Relaxed point defects in Zn2GaPN4 (I-4)

Each is one defect in a periodic cell, named by the atoms that it adds and removes. Nearby atoms may have rearranged, and its site needn't be the most stable one. Unless it was free, the lattice is the bulk crystal's, which may come from another functional.

One N vacancy (Ga10N39P10Zn20, charge -1), loosely relaxed in HSE06:
79
Lattice="-4.4714 0 8.479 -8.9427 4.4714 0 -6.707 -6.707 -4.2395" pbc="T T T"
Zn -6.713 -6.703 -4.229
N -7.999 -5.685 -3.06
N -9.811 -3.265 -2.998
N -12.532 -1.251 -3.045
Zn -11.173 -4.479 -2.076
Zn -6.677 -4.418 -2.096
P -13.439 -2.212 -2.073
P -8.902 -2.244 -2.062
Zn -11.197 -0.003 -2.102
N -5.423 -1.214 -1.316
N -12.426 1.366 -1.21
N -9.906 -5.798 -1.143
N -12.443 -3.135 -1.134
N -7.875 -3.101 -1.081
N -14.416 -1.29 -1.102
N -9.928 -1.335 -1.134
Zn -8.894 -4.46 0.032
Ga -15.675 -2.248 0.009
Ga -11.207 -2.21 0.018
Ga -6.43 -2.203 0.044
Zn -8.932 -0.019 0.015
Zn -4.459 0.013 -0.031
Ga -11.198 2.248 -0.023
Ga -6.718 2.23 0.027
Zn -13.594 0.196 0.139
N -7.58 -0.999 1.144
N -12.159 -0.945 1.135
N -3.096 -0.928 1.121
N -10.299 0.995 1.142
N -14.745 -3.489 1.155
N -10.28 -3.473 1.161
N -16.623 -1.101 1.206
N -5.784 0.991 1.166
N -7.624 3.495 1.189
Zn -4.553 -2.212 1.9
P -11.176 -4.474 2.119
Zn -17.92 -2.288 2.143
Zn -8.894 -2.265 2.096
Zn -13.433 -2.243 2.138
P -15.581 -0.141 2.119
P -11.227 0.02 2.097
P -6.696 -0.007 2.112
P -2.212 0.021 2.113
Zn -8.957 2.228 2.109
N -10.223 -0.887 3.049
N -12.254 0.927 3.03
N -10.202 -5.383 3.088
N -16.644 -3.602 3.105
N -12.17 -3.566 3.073
N -7.66 -3.625 3.061
N -5.696 -0.921 3.057
N -7.689 0.906 3.062
N -10.189 3.555 3.065
N -14.698 -1.064 3.217
Ga -8.925 -4.479 4.228
Zn -6.677 -2.282 4.187
Zn -11.179 -2.226 4.227
Ga -13.446 -0.036 4.241
Ga -8.953 0.007 4.205
Ga -4.454 -0.018 4.225
Zn -11.219 2.23 4.194
Zn -6.713 2.226 4.245
Ga -13.403 -4.465 4.253
Zn -15.677 -2.32 4.351
N -7.989 -1.24 5.309
N -9.83 -3.202 5.358
N -12.507 -1.256 5.413
N -14.321 1.227 5.41
N -5.362 1.242 5.384
N -9.849 1.275 5.358
N -12.518 3.201 5.395
P -8.915 -2.188 6.291
Zn -11.198 0.035 6.318
Zn -6.701 -0.001 6.33
P -13.424 2.225 6.361
P -8.945 2.235 6.352
N -12.434 1.332 7.335
N -7.934 1.34 7.305
N -14.401 3.148 7.313

One N vacancy (Ga10N39P10Zn20, charge -3), loosely relaxed in HSE06:
79
Lattice="-4.4714 0 8.479 -8.9427 4.4714 0 -6.707 -6.707 -4.2395" pbc="T T T"
Zn -6.723 -6.694 -4.204
N -9.897 -3.237 -3.086
N -12.557 -1.275 -3.066
N -7.944 -5.625 -3.008
Zn -11.158 -4.497 -2.102
P -13.435 -2.262 -2.083
P -9.009 -2.227 -2.118
Zn -11.235 0.016 -2.135
Zn -6.595 -4.335 -1.904
N -3.444 -3.073 -1.269
N -5.418 -1.205 -1.315
N -12.413 -3.181 -1.159
N -10.011 -1.291 -1.183
N -9.894 -5.789 -1.135
N -8.059 -3.08 -1.146
N -14.373 -1.388 -1.099
Zn -8.884 -4.444 0.035
Ga -6.421 -2.409 -0.019
Ga -15.649 -2.221 0.035
Ga -11.233 -2.199 0.014
Zn -8.913 -0.08 0.01
Zn -4.459 -0.041 -0.008
Ga -11.231 2.222 0.013
Ga -6.714 2.195 0.004
Zn -13.641 0.395 0.176
N -7.524 -1.07 1.129
N -3.03 -0.877 1.125
N -10.275 0.967 1.144
N -14.731 -3.501 1.168
N -10.3 -3.474 1.157
N -16.626 -1.084 1.229
N -12.161 -0.938 1.154
N -5.779 0.973 1.152
N -7.614 3.455 1.153
Zn -4.507 -2.274 1.939
P -11.19 -4.465 2.121
Zn -17.913 -2.275 2.148
Zn -8.887 -2.277 2.097
Zn -13.443 -2.213 2.135
P -15.61 -0.019 2.114
P -11.199 -0.002 2.119
P -6.677 -0.038 2.098
P -2.171 0.056 2.124
Zn -8.96 2.228 2.1
N -10.18 -0.936 3.036
N -7.693 0.894 3.028
N -10.223 -5.382 3.088
N -16.649 -3.627 3.086
N -12.181 -3.558 3.075
N -7.725 -3.613 3.117
N -5.685 -0.887 3.089
N -12.115 0.886 3.141
N -10.164 3.574 3.085
N -14.709 -1.007 3.173
Zn -6.677 -2.267 4.17
Zn -11.198 -2.221 4.239
Ga -13.447 -0.003 4.205
Ga -8.946 0 4.188
Ga -4.444 -0.005 4.234
Zn -6.717 2.212 4.228
Zn -11.174 2.251 4.229
Ga -13.392 -4.462 4.275
Ga -8.976 -4.48 4.258
Zn -15.712 -2.281 4.268
N -7.985 -1.22 5.3
N -9.844 -3.176 5.362
N -12.564 -1.253 5.384
N -14.32 1.247 5.394
N -5.373 1.243 5.394
N -9.821 1.256 5.369
N -12.513 3.208 5.411
P -8.913 -2.169 6.285
Zn -11.212 -0.008 6.309
Zn -6.698 -0.019 6.345
P -13.428 2.222 6.365
P -8.925 2.213 6.361
N -12.438 1.303 7.32
N -7.921 1.326 7.327
N -14.396 3.134 7.336

One N vacancy (Ga10N39P10Zn20, charge -2, atomic moments summing to 0.6 μB), loosely relaxed in HSE06:
79
Lattice="-4.4714 0 8.479 -8.9427 4.4714 0 -6.707 -6.707 -4.2395" pbc="T T T"
Zn -6.716 -6.699 -4.219
N -12.546 -1.262 -3.054
N -7.979 -5.663 -3.038
N -9.856 -3.256 -3.037
Zn -11.17 -4.489 -2.083
P -13.442 -2.235 -2.079
P -8.955 -2.24 -2.086
Zn -11.22 0.005 -2.109
Zn -6.648 -4.385 -2.016
N -5.418 -1.211 -1.317
N -9.97 -1.317 -1.155
N -12.411 1.378 -1.228
N -9.9 -5.796 -1.136
N -12.434 -3.156 -1.145
N -7.964 -3.095 -1.116
N -14.404 -1.339 -1.106
Zn -8.888 -4.451 0.036
Ga -6.406 -2.31 0.014
Ga -15.664 -2.242 0.019
Ga -11.228 -2.201 0.019
Zn -8.921 -0.053 0.016
Zn -4.461 -0.016 -0.018
Ga -11.211 2.233 -0.008
Ga -6.717 2.21 0.017
Zn -13.679 0.287 0.173
N -7.548 -1.035 1.136
N -12.173 -0.934 1.144
N -3.069 -0.913 1.128
N -10.289 0.978 1.143
N -14.739 -3.499 1.162
N -10.293 -3.471 1.159
N -16.622 -1.098 1.217
N -5.781 0.983 1.162
N -7.62 3.474 1.17
Zn -4.53 -2.229 1.94
P -11.183 -4.468 2.121
Zn -17.916 -2.283 2.147
Zn -8.886 -2.272 2.091
Zn -13.436 -2.234 2.14
P -15.581 -0.11 2.127
P -11.218 0.008 2.107
P -6.688 -0.021 2.107
P -2.196 0.033 2.121
Zn -8.96 2.226 2.104
N -10.206 -0.913 3.042
N -7.695 0.9 3.046
N -10.21 -5.381 3.088
N -16.648 -3.617 3.096
N -12.175 -3.564 3.078
N -7.679 -3.618 3.077
N -5.693 -0.896 3.081
N -12.191 0.909 3.085
N -10.18 3.558 3.075
N -14.698 -1.054 3.214
Ga -8.94 -4.478 4.234
Zn -6.673 -2.277 4.177
Zn -11.186 -2.226 4.236
Ga -13.446 -0.025 4.231
Ga -8.95 -0.002 4.197
Ga -4.449 -0.009 4.236
Zn -11.198 2.235 4.214
Zn -6.717 2.217 4.237
Ga -13.401 -4.465 4.264
Zn -15.699 -2.31 4.321
N -7.986 -1.235 5.304
N -9.831 -3.194 5.36
N -12.534 -1.26 5.403
N -14.322 1.234 5.407
N -5.369 1.244 5.392
N -9.836 1.261 5.364
N -12.516 3.202 5.405
P -8.911 -2.184 6.292
Zn -11.205 0.01 6.317
Zn -6.701 -0.012 6.335
P -13.426 2.221 6.365
P -8.937 2.221 6.357
N -12.437 1.315 7.329
N -7.93 1.329 7.316
N -14.399 3.141 7.325
